Relaxed surfaces of TaZr3LiN6 (C2)

Miller indices refer to the conventional cell with roughly a = 5.3 Å, b = 9.8 Å, c = 5.3 Å, beta = 106.3°. A slab's termination, or an adsorbate's site, needn't be the most stable one. Unless it was free, the lattice is the bulk crystal's, which may come from another functional.

A (11-1) slab (3 Li, 18 N, 3 Ta and 9 Zr atoms), relaxed in PBEsol with the first 11 atoms held:
33
Lattice="5.6265 0 0 1.8264 6.1132 0 0 0 25.7688" pbc="T T F"
N 1.91 2.776 11.405
N 2.811 5.769 11.39
Zr 2.665 0.852 11.939
Ta 3.546 3.918 11.925
N 4.527 2.023 12.444
N 5.328 4.989 12.636
Zr 5.413 0.031 13.162
Zr 6.32 3.09 13.16
N 2.503 4.256 13.702
N 1.529 1.133 13.795
Li 4.345 5.328 14.379
N 3.612 2.159 7.583
N 4.548 5.38 7.604
Zr 5.121 3.473 8.125
Ta 4.168 0.402 8.267
N 1.459 4.581 8.592
N 0.479 1.486 8.755
Zr 2.291 2.66 9.188
Zr 3.19 5.678 9.204
N 3.258 0.722 9.899
N 4.102 3.725 9.926
Li 5.163 1.863 10.54
N 4.995 0.159 15.301
N 5.905 3.166 15.25
Zr 2.003 4.335 15.832
Ta 1.118 1.272 15.857
N 3.823 5.544 16.344
N 2.751 2.371 16.647
Zr 4.805 3.494 16.886
Zr 3.96 0.429 16.992
N 5.582 1.671 17.546
N 6.359 4.631 17.607
Li 1.456 2.809 18.22

A (10-1) slab (5 Li, 30 N, 5 Ta and 15 Zr atoms), relaxed in PBEsol:
55
Lattice="6.3802 0 0 0 9.918 0 0 0 23.6666" pbc="T T F"
N 1.528 9.917 7.42
Li 3.16 4.507 7.466
N 4.72 2.943 7.602
N 4.875 7.097 7.61
N 4.827 0.01 7.658
Zr 3.18 1.562 7.73
Zr 6.376 1.638 7.675
N 1.643 3.018 7.708
N 1.542 7.078 7.651
Zr 3.193 8.343 7.679
Ta 0.042 8.367 7.802
N 3.151 4.936 9.567
N 0.042 1.98 9.692
N 3.17 1.98 9.734
Ta 1.603 3.388 9.667
Zr 4.79 3.413 9.683
Zr 1.625 6.502 9.693
Zr 4.799 6.515 9.656
N 3.25 8.045 9.747
N 6.366 8.093 9.695
Li 4.769 9.734 9.721
N 0.082 4.941 9.809
N 4.75 9.89 11.73
Zr 0.031 1.587 11.833
Zr 3.221 1.566 11.833
N 1.581 3.044 11.789
Li 0.031 4.66 11.833
N 1.658 6.989 11.833
N 4.785 6.989 11.834
Ta 3.221 8.332 11.833
Zr 0.031 8.38 11.833
N 4.862 3.044 11.878
N 1.693 9.89 11.937
N 3.273 1.98 13.933
N 6.361 4.941 13.858
N 3.193 8.045 13.92
Li 1.674 9.734 13.945
N 0.021 1.98 13.975
Zr 1.653 3.413 13.983
Ta 4.839 3.388 14
Zr 1.644 6.515 14.01
Zr 4.818 6.502 13.974
N 0.076 8.093 13.972
N 3.292 4.936 14.099
Zr 3.263 1.562 15.937
Ta 0.021 8.367 15.865
N 1.616 0.01 16.009
Zr 0.067 1.638 15.991
N 4.8 3.018 15.959
N 4.901 7.078 16.015
Zr 3.25 8.343 15.987
N 1.723 2.943 16.065
N 1.567 7.097 16.057
Li 3.282 4.507 16.201
N 4.914 9.917 16.247

A (11-1) slab (6 Li, 36 N, 6 Ta and 18 Zr atoms), relaxed in PBEsol with the first 24 atoms held:
66
Lattice="7.198 0 0 -1.2572 9.557 0 0 0 26.6709" pbc="T T F"
Li 0.974 3.054 11.39
Li 3.944 7.832 11.39
N 0.457 0.424 12.307
N 5.494 2.857 12.292
N 3.427 5.203 12.307
N 1.266 7.636 12.292
Zr 5.623 0.799 12.842
Ta 3.534 3.21 12.827
Zr 1.395 5.577 12.842
Ta -0.694 7.988 12.827
N 1.406 3.378 13.346
N 4.377 8.156 13.346
N 3.502 1.132 13.538
N -0.725 5.91 13.538
Zr 1.366 1.292 14.062
Zr 6.445 3.677 14.064
Zr 4.336 6.071 14.062
Zr 2.218 8.456 14.064
N 4.371 3.918 14.604
N 0.143 8.696 14.604
N 6.461 1.615 14.697
N 2.234 6.394 14.697
Li 4.309 1.787 15.281
Li 0.082 6.566 15.281
Li -0.108 8.461 7.72
N 2.029 4.124 8.432
N 0.046 6.479 8.43
N 5.105 8.871 8.395
N 4.296 1.61 8.456
Zr 2.364 2.16 8.981
Ta 0.253 4.607 9.105
Zr 5.308 6.88 9.096
Ta 3.292 9.338 9.073
N 0.962 9.395 9.299
N 5.24 4.671 9.484
N 0.157 2.377 9.633
N 3.131 7.147 9.634
Zr 5.253 2.613 10.115
Zr 3.146 4.954 10.124
Zr 0.206 0.222 10.151
Zr 1.044 7.402 10.157
N 5.247 0.368 10.728
N 0.996 5.195 10.739
N 3.097 2.863 10.76
N 6.076 7.655 10.804
N 1.687 1.634 16.147
N -0.409 4.021 16.15
N 4.64 6.392 16.115
N 2.583 8.753 16.155
Ta 6.848 1.899 16.816
Zr 4.718 4.299 16.771
Ta 2.599 6.692 16.783
Zr 0.516 9.126 16.805
N 4.802 2.147 17.247
N 0.572 6.929 17.238
N 5.609 9.468 17.38
N 2.669 4.738 17.554
Zr 5.515 7.176 17.742
Zr 3.399 9.507 17.842
Zr 2.511 2.354 17.854
Zr 0.375 4.743 17.852
N 2.757 0.441 18.448
N 0.55 2.736 18.386
N 3.561 7.463 18.413
N 5.643 5.244 18.475
Li 3.738 5.609 19.138

A (131) slab (5 Li, 30 N, 5 Ta and 15 Zr atoms), relaxed in PBEsol with the first 11 atoms held:
55
Lattice="7.198 0 0 2.4434 8.0981 0 0 0 24.6675" pbc="T T F"
Li 4.44 3.078 12.091
N 2.288 3.686 12.095
Zr 6.166 0.336 12.234
Zr 7.383 4.386 12.229
N 5.247 4.934 12.238
N 3.486 7.849 12.152
N 4.008 1.109 12.322
Ta 1.88 1.654 12.34
Zr 3.126 5.695 12.365
N 7.118 2.266 12.53
N 8.293 6.313 12.576
N 6.475 2.333 7.374
N 7.696 6.59 7.463
Li 1.336 1.783 7.553
Zr 4.427 3.049 7.721
Zr 5.658 7.125 7.69
N 2.207 3.589 7.839
Zr 7.418 4.379 7.77
Ta 6.18 0.325 7.889
N 4.061 0.966 7.911
N 5.32 4.995 7.938
N 3.368 7.934 7.857
N 5.665 7.068 9.742
N 4.43 3.121 9.803
Li 7.77 6.462 9.772
N 6.132 0.24 9.891
Zr 2.283 3.726 9.92
N 7.352 4.491 9.918
Ta 5.218 5.026 10.02
Zr 3.542 7.765 9.952
Zr 3.998 0.992 10.064
N 3.297 5.643 10.234
N 2.007 1.589 10.31
N 6.113 0.301 14.362
N 7.315 4.475 14.388
Zr 4.031 0.97 14.54
N 1.889 1.556 14.631
Zr 5.281 5.081 14.559
Li 3.597 7.772 14.553
Zr 7.008 2.304 14.678
N 3.123 5.806 14.665
Ta 8.22 6.345 14.688
N 4.876 2.952 14.85
N 6.169 6.992 14.882
N 4.038 1.059 16.72
Li 7.445 4.366 16.715
N 5.317 5.001 16.719
N 8.274 6.209 16.664
N 6.978 2.419 16.775
Ta 4.844 2.943 16.779
Zr 3.141 5.707 16.836
Zr 1.889 1.653 16.853
Zr 6.125 7.043 16.938
N 2.966 3.551 17.284
N 4.131 7.615 17.251

A (111) slab (4 Li, 24 N, 4 Ta and 12 Zr atoms), relaxed in PBEsol with the first 15 atoms held:
44
Lattice="5.6265 0 0 2.4296 7.8313 0 0 0 26.1947" pbc="T T F"
N 0.985 2.678 10.71
Li 2.519 5.596 11.488
N 7.642 7.562 11.516
N 3.501 3.826 11.627
N 6.304 4.802 12.477
N 2.214 0.972 12.553
Ta 1.72 2.999 12.61
Zr 5.78 6.928 12.621
Zr 0.471 0.218 13.576
Zr 4.493 4.131 13.574
N 5.71 2.352 13.686
N 4.1 6.246 13.747
Li 3.204 1.333 14.525
N 2.7 3.299 14.552
N 6.616 7.395 14.664
N 1.472 2.866 7.521
N 5.674 6.861 7.515
Zr 1.904 0.756 7.603
Zr 5.97 4.704 7.614
N 0.279 0.224 8.681
Li 5.296 2.144 8.71
N 4.47 3.966 8.686
N 3.026 1.181 9.215
Zr 2.556 3.313 9.331
N 7.024 5.184 9.28
Ta 6.553 7.228 9.254
Zr 1.298 0.51 10.603
Zr 5.304 4.465 10.596
N 5.031 6.623 10.631
N 1.38 0.532 15.528
Zr 0.958 2.729 15.563
N 5.331 4.556 15.61
Ta 4.965 6.625 15.576
Zr 7.729 7.745 16.839
N 4.915 2.033 16.948
Zr 3.735 3.856 16.908
N 3.287 5.965 17.019
N 5.89 6.906 17.443
Li 6.492 4.969 17.457
N 1.804 3.152 17.555
Ta 5.95 2.43 18.49
Zr 4.349 6.465 18.616
N 0.698 0.443 18.746
N 4.872 4.204 18.71
